Relaxed structures: Pm-3n V3Sb(110) on Pm-3m SmRh(110)

1 cell of V3Sb(110) on 2 of SmRh(110), with [001] along [1-10]; the film is strained by +0.1% and +0.1% in the plane and +0.0% along its normal. The learned potential PET-MAD placed the film on the substrate, for up to three pairs of terminations. DFT then relaxed up to 6 Å on each side of the interface, with the rest of the substrate held and the rest of the film rigid, and the same atoms of each slab alone.

The interface (10 Rh, 8 Sb, 10 Sm and 24 V atoms), relaxed in r2SCAN+rVV10:
52
Lattice="0 4.9047 0 -6.9363 0 0 0 0 38.4" pbc="T T F"
Sm -6.934 0 7.104
Sm -3.466 0 7.104
Rh -5.199 2.445 7.341
Rh -1.731 2.445 7.341
Rh -5.202 4.902 9.418
Rh -1.734 4.902 9.418
Sm -6.932 2.451 9.503
Sm -3.464 2.451 9.503
Sm -3.468 0 11.848
Sm 0 0 11.848
Rh -5.202 2.452 11.848
Rh -1.734 2.452 11.848
Rh -5.182 0 14.22
Rh -1.789 0.001 14.163
Sm -0.001 2.451 14.246
Sm -3.422 2.455 14.39
Sm -0.056 4.9 16.477
Sm -3.642 0.008 16.792
Rh -5.247 2.455 16.928
Rh -1.107 2.453 17.811
V -3.422 2.464 18.592
V -1.474 0.024 18.783
V -6.009 1.233 19.359
V -6.011 3.693 19.363
V -3.336 0.014 20.15
V -1.666 2.47 20.327
Sb -4.248 2.466 21.169
Sb -0.727 0.015 21.261
V -5.076 0.014 22.045
V -6.814 2.467 22.014
V -2.497 1.246 22.897
V -2.496 3.687 22.896
V -6.775 0.014 23.76
V -5.093 2.466 23.765
Sb -4.213 0.014 24.628
Sb -0.745 2.467 24.628
V -1.612 0.014 25.493
V -3.346 2.466 25.495
V -5.948 1.241 26.36
V -5.948 3.693 26.36
V -3.338 0.015 27.231
V -1.623 2.467 27.228
Sb -0.745 0.014 28.063
Sb -4.216 2.467 28.064
V -5.131 0.016 28.976
V -6.768 2.468 28.979
V -2.482 1.24 29.757
V -2.48 3.693 29.757
V -6.855 0.015 30.64
V -5.046 2.465 30.64
Sb -4.203 0.012 31.547
Sb -0.761 2.466 31.55

The slab of Pm-3m SmRh(110) alone (10 Rh and 10 Sm atoms), relaxed in r2SCAN+rVV10:
20
Lattice="0 4.9047 0 -6.9363 0 0 0 0 23.04" pbc="T T F"
Sm -6.934 0 6.771
Sm -3.466 0 6.771
Rh -5.199 2.445 7.008
Rh -1.731 2.445 7.008
Rh -5.202 4.902 9.085
Rh -1.734 4.902 9.085
Sm -6.932 2.451 9.171
Sm -3.464 2.451 9.171
Sm -3.468 0 11.516
Sm 0 0 11.516
Rh -5.202 2.452 11.516
Rh -1.734 2.452 11.516
Rh -5.203 0.003 14.05
Rh -1.734 0.003 14.05
Sm -3.469 2.455 13.954
Sm 0 2.455 13.954
Rh -5.203 2.459 16.106
Rh -1.734 2.459 16.106
Sm -3.469 0.005 16.485
Sm -0.001 0.005 16.485

The strained slab of Pm-3n V3Sb(110) alone (8 Sb and 24 V atoms), relaxed in r2SCAN+rVV10:
32
Lattice="0 4.9047 0 -6.9363 0 0 0 0 25.92" pbc="T T F"
V -3.463 2.456 6.512
V -1.514 4.897 6.513
V -5.957 1.24 7.359
V -5.956 3.69 7.359
V -3.318 0.013 7.841
V -1.659 2.462 7.84
Sb -0.797 0.011 9.043
Sb -4.179 2.465 9.043
V -5.116 0.012 9.853
V -6.796 2.463 9.853
V -2.488 1.238 10.748
V -2.488 3.69 10.749
V -6.785 0.012 11.572
V -5.128 2.464 11.572
Sb -4.222 0.011 12.447
Sb -0.754 2.464 12.447
V -1.621 0.012 13.313
V -3.355 2.464 13.314
V -5.957 1.239 14.18
V -5.957 3.691 14.18
V -1.632 2.465 15.047
V -3.347 0.012 15.051
Sb -0.754 0.012 15.882
Sb -4.225 2.465 15.883
V -5.14 0.014 16.795
V -6.777 2.465 16.799
V -2.491 1.238 17.577
V -2.489 3.691 17.576
V -6.864 0.013 18.46
V -5.055 2.463 18.46
Sb -4.212 0.01 19.367
Sb -0.77 2.464 19.369

The interface (10 Rh, 8 Sb, 10 Sm and 24 V atoms), relaxed in r2SCAN+rVV10:
52
Lattice="0 4.9047 0 -6.9363 0 0 0 0 38.4" pbc="T T F"
Sm -6.934 0 6.811
Sm -3.466 0 6.811
Rh -5.199 2.445 7.048
Rh -1.731 2.445 7.048
Rh -5.202 4.902 9.125
Rh -1.734 4.902 9.125
Sm -6.932 2.451 9.211
Sm -3.464 2.451 9.211
Sm -3.468 0 11.555
Sm 0 0 11.555
Rh -5.202 2.452 11.555
Rh -1.734 2.452 11.555
Rh -5.158 0.002 13.916
Sm -0.051 2.456 13.897
Rh -1.751 0.002 14.045
Sm -3.555 2.453 14.07
Sm -6.647 0.009 16.232
Rh -1.731 2.451 16.298
Sm -3.288 0 16.731
Rh -4.485 2.454 17.19
Sb -6.906 2.465 18.125
V -2.679 2.455 18.841
V -0.856 0.014 18.947
V -5.101 1.214 19.72
V -5.101 3.712 19.721
V -2.541 0.012 20.378
V -0.851 2.464 20.6
Sb -6.867 0.011 21.451
Sb -3.4 2.464 21.453
V -4.282 0.011 22.286
V -5.998 2.464 22.277
V -1.651 1.242 23.161
V -1.651 3.686 23.161
V -5.984 0.011 24.015
V -4.25 2.464 24.015
Sb -3.383 0.011 24.881
Sb -6.852 2.464 24.881
V -0.782 0.012 25.746
V -2.516 2.464 25.747
V -5.122 1.233 26.579
V -5.121 3.696 26.579
V -2.494 0.012 27.471
V -0.791 2.463 27.5
Sb -6.829 0.011 28.292
Sb -3.417 2.465 28.285
V -4.304 0.014 29.274
V -5.962 2.464 29.38
V -1.659 1.232 29.958
V -1.656 3.697 29.96
V -5.967 0.013 30.808
V -4.104 2.464 30.858
Sb -3.332 0.011 31.86

The strained slab of Pm-3n V3Sb(110) alone (8 Sb and 24 V atoms), relaxed in r2SCAN+rVV10:
32
Lattice="0 4.9047 0 -6.9363 0 0 0 0 28" pbc="T T F"
Sb -6.752 2.328 6.995
V -2.508 2.113 8.04
V -0.504 4.769 8.011
V -5.121 1.205 8.918
V -5.131 3.709 8.885
V -2.472 0.055 9.492
V -0.848 2.459 9.563
Sb -6.892 0.006 10.597
Sb -3.373 2.49 10.568
V -4.284 0.024 11.409
V -5.965 2.45 11.421
V -1.667 1.243 12.281
V -1.669 3.693 12.29
V -6.006 0.014 13.134
V -4.272 2.467 13.135
Sb -3.405 0.015 14.001
Sb -6.874 2.467 14
V -0.804 0.015 14.866
V -2.538 2.467 14.867
V -5.143 1.236 15.699
V -5.143 3.699 15.699
V -2.516 0.015 16.591
V -0.813 2.467 16.62
Sb -6.85 0.014 17.411
Sb -3.438 2.468 17.404
V -4.326 0.017 18.394
V -5.984 2.467 18.5
V -1.68 1.235 19.078
V -1.678 3.7 19.08
V -5.988 0.016 19.928
V -4.125 2.467 19.977
Sb -3.353 0.014 20.979
